Relaxed surfaces of AlSiTe3As4 (P-3)

Miller indices refer to the conventional cell with roughly a = 7.0 Å, c = 12.1 Å. A slab's termination, or an adsorbate's site, needn't be the most stable one. Unless it was free, the lattice is the bulk crystal's, which may come from another functional.

A (0001) slab (2 Al, 8 As, 2 Si and 6 Te atoms), relaxed in r2SCAN+rVV10 with the first 4 atoms held:
18
Lattice="6.9857 0 0 -3.4929 6.0498 0 0 0 22.856" pbc="T T F"
Te 4.522 0.02 12.232
Te 1.249 2.123 12.232
Te 4.707 3.906 12.232
Si 0 0 12.832
As 1.738 1.035 7.108
As 5.22 0.988 7.108
As 0 4.033 7.116
As 3.52 4.027 7.108
As -0.029 2.01 8.495
As 3.493 2.017 8.509
As 1.766 5.019 8.495
As -1.737 5.07 8.495
Al 3.493 2.017 13.998
Al 0 4.033 13.974
Si 0 0 15.117
Te -1.22 2.131 15.729
Te 2.258 3.928 15.729
Te -1.037 6.042 15.729

A (10-12) slab (6 Al, 24 As, 6 Si and 18 Te atoms), relaxed in r2SCAN+rVV10 with the first 20 atoms held:
54
Lattice="6.9857 0 0 0 17.2518 0 0 0 28.9896" pbc="T T F"
Al 3.493 7.34 11.923
Te 4.742 4.766 12.07
Te 5.736 8.522 13.235
Al 0 5.948 13.382
Te 1.029 3.292 13.569
As 5.212 13.327 13.637
As 1.718 13.394 13.568
As 3.493 15.062 13.862
As 6.93 15.058 13.858
Si 3.493 3.705 14.004
Te 2.279 7.271 14.506
Te 4.707 1.774 15.111
Si 3.493 5.34 15.613
As 0.056 11.239 15.759
As 3.493 11.235 15.755
Te 5.956 5.754 16.048
As 5.267 12.903 16.049
As 1.774 12.97 15.98
Al 0 3.097 16.235
Te 1.249 0.523 16.382
As 0.965 2.79 6.625
As 4.199 2.603 7.109
As 2.49 4.372 7.229
Te 1.567 9.046 7.855
As 6.198 3.826 7.955
As 1.675 0.586 9.051
Te 4.777 7.277 9.182
As 5.264 0.458 9.357
As 3.518 2.163 9.439
Al 3.542 9.616 9.562
Si 0.194 7.961 9.665
As 6.898 2.23 9.776
Te 5.503 11.366 10.067
Te 1.321 6.021 10.819
Si 6.862 9.593 11.241
As 0.004 15.53 11.419
As 3.509 15.513 11.413
As 1.767 0.001 11.531
As 5.241 17.214 11.744
Te 2.302 10.049 11.9
Te 2.211 4.335 17.546
As 4.389 9.665 17.51
Al 3.427 1.818 17.586
Te 4.679 16.244 17.656
As 1.135 9.098 18.221
As 6.465 10.906 18.167
Si 0.099 16.68 18.353
Te 5.642 3.013 18.771
As 2.629 10.727 18.81
Te 1.481 14.919 19.507
Si 6.761 1.061 19.92
Al 3.424 16.695 19.982
Te 2.168 1.768 20.395
Te 5.382 17.214 21.714
